Relaxed structures from a DFT study of Bi on P's site at the antiphase boundary on (110) in InP (F-43m)

They can include metastable forms and reference structures, such as a clean host or a free molecule. Learned potentials proposed many of the starting structures, and made any amorphous part.

A guest at one site (BiIn96P95), relaxed in r2SCAN:
192
Lattice="0 11.8138 0 -12.5304 0 0 0 0 33.4291" pbc="T T T"
In -10.442 3.286 1.014
P -4.177 4.743 0.97
P -8.354 4.765 0.978
P 0 4.765 0.978
In -6.256 9.212 1.047
In -2.098 9.212 1.047
P -8.352 10.676 0.982
P -4.177 10.692 0.981
P -0.002 10.676 0.981
In -6.271 3.282 1.06
In -2.083 3.282 1.06
In -10.442 9.205 1.059
In -4.177 6.217 3.042
In -8.334 6.286 3.027
In -0.019 6.286 3.027
In -8.349 0.338 3.065
In -4.177 0.329 3.079
In -0.005 0.338 3.065
P -10.442 1.815 3.103
P -6.234 7.721 3.124
P -2.12 7.721 3.124
P -6.264 1.81 3.162
P -2.09 1.81 3.163
P -10.442 7.729 3.152
In -10.443 3.466 5.063
P -8.314 4.84 5.109
P -4.177 4.772 5.138
P -0.041 4.84 5.109
P -8.325 10.623 5.104
P -0.03 10.623 5.104
In -6.27 3.312 5.246
In -2.085 3.312 5.247
In -6.241 9.165 5.244
In -2.114 9.165 5.244
P -4.177 10.671 5.158
In -10.442 9.199 5.27
In -8.106 0.023 7.325
In -0.244 0.024 7.324
In -4.176 0.183 7.346
Bi -10.44 1.647 7.272
P -6.214 1.748 7.347
P -2.138 1.748 7.347
In -12.526 6.08 7.343
In -8.358 6.08 7.344
In -4.177 6.073 7.335
P -10.442 7.628 7.359
P -6.262 7.612 7.363
P -2.092 7.612 7.363
P -10.442 8.612 9.349
P -6.269 2.697 9.351
P -2.085 2.697 9.351
In -4.177 4.229 9.377
In -8.345 4.263 9.418
In -0.009 4.263 9.418
P -6.232 8.559 9.372
P -2.12 8.559 9.372
In -8.311 10.089 9.413
In -4.176 10.133 9.374
In -0.042 10.09 9.411
P -10.442 2.807 9.6
In -6.266 1.118 11.438
In -2.086 1.118 11.438
In -10.441 7.039 11.449
In -10.442 1.131 11.532
In -6.236 7.021 11.475
In -2.115 7.021 11.475
P -4.176 5.531 11.573
P -8.337 5.596 11.589
P -0.015 5.596 11.589
P -12.527 11.467 11.56
P -8.357 11.468 11.56
P -4.176 11.468 11.552
P -6.271 2.611 13.536
P -2.081 2.611 13.536
P -10.442 8.533 13.543
P -6.255 8.537 13.549
P -2.098 8.537 13.549
P -10.441 2.626 13.608
In -8.352 4.097 13.645
In -4.176 4.071 13.648
In -0.001 4.097 13.645
In -8.351 10.001 13.639
In -4.176 10.017 13.643
In -0.002 10.001 13.639
In -6.271 1.145 15.637
In -2.082 1.145 15.637
In -10.441 7.052 15.635
In -6.261 7.053 15.637
In -2.092 7.053 15.637
In -10.441 1.142 15.679
P -8.35 5.582 15.719
P -4.176 5.573 15.71
P -0.002 5.582 15.719
P -8.353 11.48 15.718
P -4.176 11.495 15.717
P 0.001 11.48 15.718
P -6.266 2.627 17.723
P -2.086 2.627 17.723
P -10.441 8.531 17.724
P -6.261 8.532 17.726
P -2.091 8.532 17.726
P -10.441 2.631 17.75
In -8.352 4.103 17.806
In -4.176 4.099 17.801
In -0.001 4.103 17.806
In -8.351 10.001 17.804
In -4.176 10.009 17.801
In -0.001 10.001 17.804
In -10.441 1.14 19.812
In -6.266 1.143 19.796
In -2.087 1.143 19.796
In -6.263 7.05 19.799
In -10.441 7.05 19.798
In -2.09 7.05 19.799
P -8.352 5.58 19.899
P -4.176 5.575 19.895
P -0.001 5.58 19.899
P -8.352 11.482 19.896
P -4.176 11.487 19.894
P 0 11.482 19.896
P -10.442 2.618 21.877
P -6.265 2.616 21.869
P -2.087 2.616 21.869
P -10.442 8.525 21.87
P -6.263 8.524 21.87
P -2.09 8.524 21.871
In -8.353 4.082 21.987
In -4.176 4.08 21.985
In 0 4.082 21.987
In -8.352 9.987 21.986
In -4.176 9.991 21.985
In -0.001 9.987 21.986
In -6.266 1.29 24.047
In -2.087 1.29 24.047
In -10.442 7.197 24.047
In -6.263 7.197 24.047
In -2.09 7.197 24.047
In -10.442 1.288 24.05
P -8.353 5.662 24.067
P -4.177 5.659 24.066
P 0 5.662 24.067
P -8.353 11.567 24.067
P -4.177 11.569 24.067
P 0 11.567 24.067
In -10.442 3.148 26.071
In -6.266 3.145 26.076
In -2.087 3.145 26.076
P -8.353 4.683 26.056
P -4.177 4.68 26.056
P 0 4.683 26.056
In -10.442 9.053 26.076
In -6.264 9.053 26.074
In -2.09 9.053 26.074
P -8.353 10.588 26.057
P -4.177 10.591 26.057
P -0.001 10.588 26.056
In -8.353 0.353 28.137
In -4.177 0.356 28.138
In 0 0.353 28.137
In -8.352 6.264 28.135
In -4.177 6.26 28.136
In -0.001 6.264 28.135
P -10.442 1.817 28.245
P -6.266 1.819 28.254
P -2.088 1.819 28.254
P -10.442 7.726 28.253
P -6.263 7.726 28.251
P -2.09 7.726 28.251
P -8.354 4.77 30.225
P -4.177 4.766 30.228
P 0 4.77 30.225
P -8.353 10.668 30.226
P -4.177 10.675 30.23
P -0.001 10.668 30.226
In -10.442 3.298 30.308
In -6.267 3.296 30.325
In -2.087 3.296 30.325
In -10.442 9.197 30.327
In -6.263 9.199 30.323
In -2.091 9.199 30.323
In -8.353 0.333 32.317
In -4.177 0.347 32.318
In 0 0.333 32.316
In -8.352 6.245 32.32
In -4.177 6.241 32.323
In -0.002 6.245 32.32
P -10.442 1.805 32.368
P -6.27 1.811 32.397
P -2.084 1.811 32.397
P -10.442 7.718 32.404
P -6.263 7.719 32.399
P -2.091 7.719 32.399

A guest at one site (BiIn96P95), relaxed in r2SCAN:
192
Lattice="0 11.8138 0 -12.5304 0 0 0 0 33.4291" pbc="T T T"
P 0 4.756 0.909
P -8.352 4.76 0.987
P -4.178 4.76 0.987
In -10.421 9.229 1.031
In -2.11 9.229 1.031
P -8.322 10.667 0.951
P -4.208 10.667 0.951
P 0 10.676 0.98
In -10.436 3.286 1.068
In -6.265 3.28 1.074
In -2.094 3.286 1.068
In -6.265 9.16 1.052
In 0 6.389 2.85
In -8.329 0.295 3.045
In -4.201 0.295 3.045
In 0 0.327 3.071
P -10.409 1.76 3.134
P -2.121 1.76 3.134
In -8.359 6.237 3.063
In -4.171 6.237 3.063
P -10.409 7.771 3.127
P -2.121 7.771 3.127
P -6.265 1.802 3.169
P -6.265 7.706 3.165
Bi 0.001 4.788 5.144
P -8.346 10.666 5.149
P -4.185 10.666 5.149
P -8.323 4.779 5.153
P -4.207 4.779 5.153
P 0 10.671 5.15
In -10.265 3.15 5.284
In -2.265 3.15 5.284
In -6.265 3.308 5.263
In -10.442 9.208 5.271
In -6.265 9.189 5.271
In -2.089 9.208 5.271
In 0 0.159 7.34
In -8.365 6.09 7.346
In -4.166 6.09 7.346
In -8.309 0.137 7.356
In -4.221 0.137 7.356
P -10.407 1.647 7.395
P -2.123 1.648 7.395
P -6.265 1.727 7.353
P -6.265 7.618 7.369
P -10.421 7.68 7.409
P -2.109 7.68 7.409
In 0 6.232 7.546
P -6.265 2.699 9.349
P -10.437 2.688 9.352
P -2.093 2.688 9.352
In -8.355 4.233 9.373
In -4.175 4.233 9.373
In 0 4.226 9.412
P -6.265 8.571 9.375
P -10.416 8.651 9.401
P -2.113 8.651 9.401
In -8.313 10.144 9.413
In -4.216 10.144 9.413
In 0 10.157 9.403
In -10.44 1.133 11.453
In -6.265 1.145 11.453
In -2.09 1.132 11.453
In -10.443 7.031 11.453
In -6.265 7.004 11.455
In -2.087 7.031 11.453
P -8.361 5.553 11.558
P -4.169 5.553 11.558
P 0 5.56 11.591
P -8.346 11.49 11.575
P -4.185 11.49 11.575
P 0 11.488 11.574
P -10.444 2.623 13.548
P -6.265 2.633 13.546
P -2.086 2.623 13.548
P -10.441 8.531 13.542
P -6.265 8.524 13.532
P -2.089 8.531 13.542
In -8.359 4.096 13.642
In -4.172 4.096 13.642
In -8.351 10.002 13.638
In -4.179 10.002 13.638
In 0 10.002 13.64
In 0 4.097 13.664
In -10.441 1.142 15.637
In -6.265 1.147 15.633
In -2.089 1.142 15.637
In -10.442 7.057 15.638
In -6.265 7.055 15.632
In -2.089 7.057 15.638
P -8.354 5.583 15.712
P -4.176 5.583 15.712
P 0 5.585 15.729
P -8.351 11.484 15.712
P -4.179 11.484 15.712
P 0 11.484 15.714
P -10.442 2.626 17.721
P -6.265 2.628 17.719
P -2.089 2.626 17.721
P -10.441 8.536 17.724
P -6.265 8.533 17.72
P -2.089 8.536 17.724
In -8.354 4.101 17.798
In -4.176 4.101 17.798
In 0 4.099 17.808
In -8.352 10.007 17.801
In -4.178 10.007 17.801
In 0 10.007 17.802
In -10.441 1.143 19.794
In -6.265 1.145 19.793
In -2.089 1.143 19.794
In -6.265 7.049 19.793
In -10.441 7.05 19.795
In -2.089 7.05 19.795
P -8.354 5.578 19.891
P -4.176 5.578 19.891
P 0 5.579 19.896
P -8.352 11.486 19.892
P -4.178 11.486 19.892
P 0 11.486 19.893
P -10.441 2.617 21.866
P -6.265 2.619 21.866
P -2.089 2.617 21.866
P -10.441 8.526 21.866
P -6.265 8.523 21.866
P -2.089 8.526 21.866
In -8.354 4.082 21.982
In -4.176 4.082 21.982
In 0 4.08 21.981
In -8.352 9.989 21.982
In -4.178 9.989 21.982
In 0 9.989 21.982
In -10.441 1.29 24.044
In -6.265 1.292 24.043
In -2.089 1.29 24.044
In -10.442 7.197 24.042
In -6.265 7.196 24.043
In -2.088 7.197 24.042
P -8.354 5.66 24.063
P -4.176 5.66 24.063
P 0 5.661 24.056
P -8.352 11.568 24.061
P -4.178 11.568 24.061
P 0 11.569 24.063
P 0 4.682 26.044
In -10.441 3.145 26.072
In -6.265 3.147 26.073
In -2.089 3.145 26.072
P -8.354 4.683 26.053
P -4.176 4.683 26.053
In -10.441 9.054 26.069
In -6.265 9.051 26.072
In -2.089 9.054 26.069
P -8.352 10.589 26.05
P -4.178 10.589 26.05
P 0 10.589 26.052
In -8.351 0.353 28.131
In -4.179 0.353 28.131
In 0 0.351 28.135
In -8.355 6.264 28.133
In -4.175 6.264 28.133
In 0 6.266 28.113
P -10.441 1.814 28.248
P -2.089 1.814 28.248
P -10.442 7.73 28.247
P -2.088 7.73 28.247
P -6.265 1.821 28.251
P -6.265 7.726 28.251
P -8.358 4.765 30.222
P -4.172 4.765 30.222
P 0 4.756 30.186
P -8.351 10.673 30.223
P -4.18 10.673 30.223
P 0 10.673 30.229
In -10.441 3.287 30.32
In -6.265 3.303 30.319
In -2.089 3.287 30.32
In -10.44 9.202 30.321
In -6.265 9.196 30.326
In -2.09 9.202 30.321
In -8.344 0.348 32.308
In -4.186 0.348 32.308
In 0 0.341 32.322
In -8.36 6.234 32.32
In -4.17 6.234 32.32
In 0 6.239 32.262
P -10.44 1.812 32.4
P -6.265 1.828 32.395
P -2.09 1.812 32.4
P -10.444 7.716 32.392
P -6.265 7.696 32.389
P -2.087 7.716 32.392

A guest at one site (BiIn96P95), relaxed in r2SCAN:
192
Lattice="0 11.8138 0 -12.5304 0 0 0 0 33.4291" pbc="T T T"
In -10.442 3.41 0.901
P -8.321 10.604 0.946
P -0.033 10.604 0.946
P -4.177 4.749 0.988
P -8.318 4.811 0.958
P -0.035 4.81 0.958
In -6.234 9.145 1.041
In -2.119 9.145 1.041
P -4.177 10.662 0.994
In -6.269 3.278 1.066
In -2.084 3.278 1.066
In -10.442 9.176 1.065
In -8.169 0.173 3.064
In -0.185 0.173 3.064
In -4.177 0.328 3.078
In -8.351 6.247 3.07
In -4.177 6.223 3.072
In -0.002 6.247 3.07
Bi -10.442 1.802 3.213
P -6.232 1.812 3.174
P -2.121 1.812 3.174
P -10.442 7.714 3.169
P -6.254 7.71 3.169
P -2.099 7.71 3.169
P -8.315 4.832 5.19
P -4.177 4.764 5.16
P -0.038 4.832 5.19
P -8.318 10.619 5.193
P -0.035 10.619 5.193
P -4.177 10.665 5.158
In -6.269 3.299 5.28
In -2.084 3.299 5.281
In -10.442 9.197 5.272
In -6.239 9.164 5.299
In -2.115 9.164 5.299
In -10.442 3.468 5.487
In -12.527 0.199 7.338
In -8.357 0.199 7.338
In -4.177 0.181 7.336
P -6.264 1.723 7.364
P -2.089 1.724 7.364
P -10.442 1.757 7.423
In -8.334 6.123 7.379
In -4.177 6.064 7.359
In -0.019 6.123 7.379
P -10.442 7.636 7.376
P -6.24 7.626 7.403
P -2.113 7.626 7.403
P -10.442 2.702 9.424
P -6.272 2.697 9.358
P -2.082 2.697 9.359
In -12.526 4.242 9.392
In -8.358 4.242 9.392
In -4.177 4.221 9.387
P -10.442 8.62 9.363
P -6.258 8.63 9.377
P -2.095 8.63 9.377
In -12.526 10.161 9.377
In -8.358 10.161 9.377
In -4.177 10.168 9.391
In -6.27 1.128 11.448
In -2.083 1.128 11.448
In -10.442 7.039 11.446
In -6.261 7.041 11.45
In -2.092 7.041 11.45
In -10.442 1.119 11.483
P -8.35 5.577 11.565
P -4.177 5.569 11.554
P -0.003 5.577 11.565
P -8.353 11.472 11.566
P -4.177 11.488 11.569
P -0.001 11.472 11.566
P -6.266 2.628 13.536
P -2.087 2.628 13.536
P -10.442 8.531 13.539
P -6.262 8.532 13.543
P -2.092 8.532 13.543
P -10.442 2.63 13.555
In -8.353 4.102 13.638
In -4.177 4.1 13.631
In -0.001 4.102 13.637
In -8.352 10 13.638
In -4.177 10.008 13.637
In -0.002 10 13.638
In -10.442 1.147 15.64
In -6.266 1.149 15.629
In -2.087 1.149 15.629
In -10.442 7.054 15.632
In -6.263 7.054 15.634
In -2.09 7.054 15.634
P -8.353 5.583 15.711
P -4.177 5.579 15.708
P -0.001 5.583 15.711
P -8.353 11.488 15.708
P -4.177 11.491 15.709
P 0 11.488 15.708
P -10.442 2.629 17.722
P -6.266 2.627 17.717
P -2.088 2.627 17.717
P -10.442 8.535 17.717
P -6.264 8.535 17.719
P -2.089 8.535 17.719
In -8.353 4.101 17.797
In -4.177 4.099 17.795
In 0 4.101 17.797
In -8.353 10.008 17.795
In -4.177 10.01 17.796
In -0.001 10.008 17.795
In -10.442 1.142 19.79
In -6.266 1.143 19.789
In -2.088 1.144 19.79
In -10.442 7.051 19.79
In -6.264 7.05 19.79
In -2.089 7.05 19.79
P -8.353 5.58 19.888
P -4.177 5.577 19.888
P 0 5.58 19.888
P -8.353 11.485 19.888
P -4.177 11.487 19.888
P 0 11.485 19.888
P -10.442 2.617 21.858
P -6.266 2.616 21.862
P -2.088 2.616 21.862
P -10.442 8.525 21.862
P -6.264 8.524 21.862
P -2.089 8.524 21.862
In -8.353 4.081 21.977
In -4.177 4.079 21.978
In 0 4.081 21.977
In -8.353 9.988 21.978
In -4.177 9.99 21.978
In -0.001 9.988 21.977
In -10.442 1.287 24.032
In -6.266 1.289 24.04
In -2.087 1.289 24.041
In -10.442 7.196 24.038
In -6.263 7.195 24.037
In -2.09 7.195 24.037
P -8.352 5.662 24.056
P -4.177 5.657 24.059
P -0.001 5.662 24.056
P -8.353 11.565 24.059
P -4.177 11.568 24.059
P 0 11.565 24.059
In -10.442 3.149 26.049
P -8.354 4.684 26.046
P -4.177 4.68 26.049
P 0 4.684 26.046
P -8.353 10.582 26.047
P -4.177 10.589 26.049
P 0 10.582 26.047
In -6.267 3.146 26.068
In -2.086 3.146 26.068
In -10.442 9.047 26.069
In -6.262 9.05 26.066
In -2.091 9.05 26.066
In -8.354 0.346 28.127
In 0.001 0.346 28.127
In -4.177 0.36 28.127
In -8.352 6.261 28.129
In -4.177 6.257 28.133
In -0.001 6.261 28.129
P -10.442 1.811 28.216
P -6.27 1.815 28.243
P -2.083 1.815 28.243
P -10.442 7.725 28.25
P -6.263 7.725 28.244
P -2.091 7.725 28.245
P -4.177 4.739 30.21
P -8.354 4.762 30.217
P 0 4.762 30.217
P -8.352 10.672 30.225
P -4.177 10.688 30.221
P -0.001 10.672 30.225
In -10.442 3.285 30.279
In -6.271 3.28 30.32
In -2.082 3.28 30.32
In -10.442 9.201 30.322
In -6.256 9.209 30.31
In -2.097 9.209 30.31
In -8.349 0.331 32.325
In -4.177 0.327 32.332
In -0.004 0.331 32.325
P -10.442 1.806 32.348
In -4.177 6.201 32.306
In -8.334 6.266 32.294
In -0.019 6.266 32.294
P -6.264 1.805 32.404
P -2.089 1.805 32.404
P -10.442 7.713 32.392
P -6.234 7.707 32.365
P -2.119 7.707 32.365

A guest at one site (BiIn96P95), relaxed in r2SCAN:
192
Lattice="0 11.8138 0 -12.5304 0 0 0 0 33.4291" pbc="T T T"
P -8.32 4.763 0.999
P -4.208 4.763 0.999
Bi 0.001 4.767 0.975
P -8.344 10.658 0.996
P -4.184 10.658 0.996
P 0.001 10.665 1.001
In -10.263 3.13 1.089
In -2.266 3.129 1.089
In -6.264 3.28 1.075
In -10.441 9.193 1.076
In -6.264 9.172 1.075
In -2.087 9.193 1.076
In -12.529 0.319 3.086
In -8.322 0.286 3.105
In -4.206 0.286 3.105
In -8.356 6.234 3.087
In -4.171 6.235 3.086
P -10.407 1.745 3.224
P -2.12 1.745 3.224
P -6.264 1.802 3.176
P -6.264 7.706 3.18
P -10.402 7.77 3.216
P -2.125 7.77 3.215
In -12.529 6.381 3.263
P -12.529 4.771 5.222
P -8.351 4.768 5.163
P -4.177 4.768 5.162
P -12.529 10.676 5.175
P -8.318 10.671 5.2
P -4.209 10.672 5.2
In -10.436 3.303 5.278
In -6.264 3.298 5.272
In -2.092 3.303 5.278
In -10.419 9.242 5.312
In -6.264 9.171 5.297
In -2.109 9.242 5.312
In 0.001 0.194 7.349
In -8.362 6.088 7.349
In -4.165 6.088 7.348
In -8.343 0.203 7.363
In -4.185 0.203 7.363
P -10.44 1.729 7.369
P -6.264 1.743 7.376
P -2.088 1.729 7.369
In 0.001 6.097 7.395
P -10.442 7.637 7.375
P -6.264 7.608 7.379
P -2.086 7.637 7.375
P -10.442 2.701 9.364
P -6.264 2.718 9.367
P -2.086 2.701 9.364
In -8.359 4.242 9.384
In -4.169 4.242 9.384
In 0.001 4.237 9.409
P -10.439 8.615 9.365
P -6.264 8.608 9.358
P -2.089 8.615 9.365
In -8.351 10.15 9.382
In -4.178 10.149 9.381
In 0.001 10.151 9.38
In -10.44 1.124 11.445
In -6.264 1.131 11.443
In -2.088 1.124 11.445
In -10.442 7.037 11.447
In -6.264 7.035 11.443
In -2.087 7.037 11.447
P -8.354 5.572 11.559
P -4.175 5.572 11.559
P 0.001 5.572 11.577
P -8.35 11.476 11.56
P -4.179 11.476 11.56
P 0.001 11.475 11.559
P -10.441 2.623 13.534
P -6.264 2.626 13.534
P -2.088 2.623 13.534
P -10.44 8.534 13.536
P -6.264 8.531 13.534
P -2.088 8.534 13.536
In -8.354 4.097 13.631
In -4.175 4.097 13.631
In 0.001 4.094 13.642
In -8.351 10.004 13.633
In -4.178 10.004 13.633
In 0.001 10.004 13.633
In -10.44 1.147 15.627
In -6.264 1.149 15.627
In -2.089 1.147 15.627
In -10.441 7.055 15.627
In -6.264 7.053 15.627
In -2.088 7.055 15.627
P -8.353 5.581 15.704
P -4.175 5.581 15.704
P 0.001 5.582 15.709
P -8.352 11.488 15.705
P -4.177 11.488 15.705
P 0.001 11.489 15.705
P -10.441 2.627 17.713
P -6.264 2.629 17.713
P -2.088 2.627 17.714
P -10.441 8.536 17.713
P -6.264 8.534 17.713
P -2.088 8.536 17.713
In -8.353 4.101 17.791
In -4.176 4.101 17.791
In 0.001 4.1 17.791
In -8.352 10.008 17.792
In -4.177 10.008 17.792
In 0.001 10.009 17.792
In -10.44 1.143 19.786
In -6.265 1.146 19.786
In -2.089 1.144 19.786
In -6.265 7.05 19.786
In -10.441 7.051 19.784
In -2.088 7.052 19.785
P -8.354 5.578 19.884
P -4.176 5.579 19.884
P 0.001 5.58 19.879
P -8.352 11.486 19.883
P -4.178 11.486 19.883
P 0.001 11.487 19.884
P -10.441 2.616 21.859
P -6.265 2.62 21.859
P -2.088 2.616 21.86
P -10.44 8.527 21.855
P -6.265 8.523 21.858
P -2.089 8.528 21.855
In -8.354 4.083 21.975
In -4.175 4.083 21.975
In 0.001 4.079 21.963
In -8.351 9.989 21.973
In -4.178 9.989 21.972
In 0.001 9.99 21.974
In -10.441 1.287 24.037
In -6.265 1.292 24.037
In -2.088 1.286 24.037
P 0.001 5.663 24.032
In -10.443 7.2 24.031
In -6.264 7.198 24.037
In -2.087 7.2 24.031
P -8.355 5.663 24.055
P -4.174 5.663 24.055
P -8.351 11.567 24.053
P -4.178 11.567 24.053
P 0.001 11.565 24.057
P -8.357 4.681 26.043
P -4.172 4.68 26.043
P 0.001 4.68 26.015
P -8.351 10.591 26.045
P -4.177 10.591 26.045
P 0.001 10.589 26.049
In -10.442 3.142 26.065
In -2.087 3.142 26.065
In -6.264 3.153 26.061
In -10.439 9.053 26.064
In -6.264 9.052 26.068
In -2.09 9.053 26.064
In -8.344 0.367 28.117
In -4.185 0.367 28.117
In 0.001 0.359 28.13
In -8.36 6.251 28.13
In -4.168 6.251 28.13
In 0.001 6.26 28.076
P -10.439 1.822 28.248
P -6.264 1.838 28.242
P -2.089 1.822 28.249
P -10.442 7.725 28.241
P -6.264 7.702 28.235
P -2.086 7.725 28.241
P 0.001 4.758 30.15
P -8.352 4.761 30.231
P -4.177 4.761 30.231
P -8.319 10.668 30.191
P -4.209 10.668 30.191
P 0.001 10.676 30.22
In -10.436 3.288 30.332
In -6.264 3.284 30.336
In -2.092 3.288 30.332
In -10.418 9.233 30.293
In -6.264 9.16 30.311
In -2.11 9.233 30.293
In -12.529 6.386 32.11
In -8.326 0.289 32.305
In -4.202 0.289 32.305
In 0.001 0.32 32.332
In -8.358 6.232 32.326
In -4.17 6.233 32.325
P -10.408 1.753 32.377
P -6.264 1.798 32.41
P -2.121 1.752 32.377
P -6.264 7.703 32.406
P -10.408 7.769 32.37
P -2.12 7.769 32.37
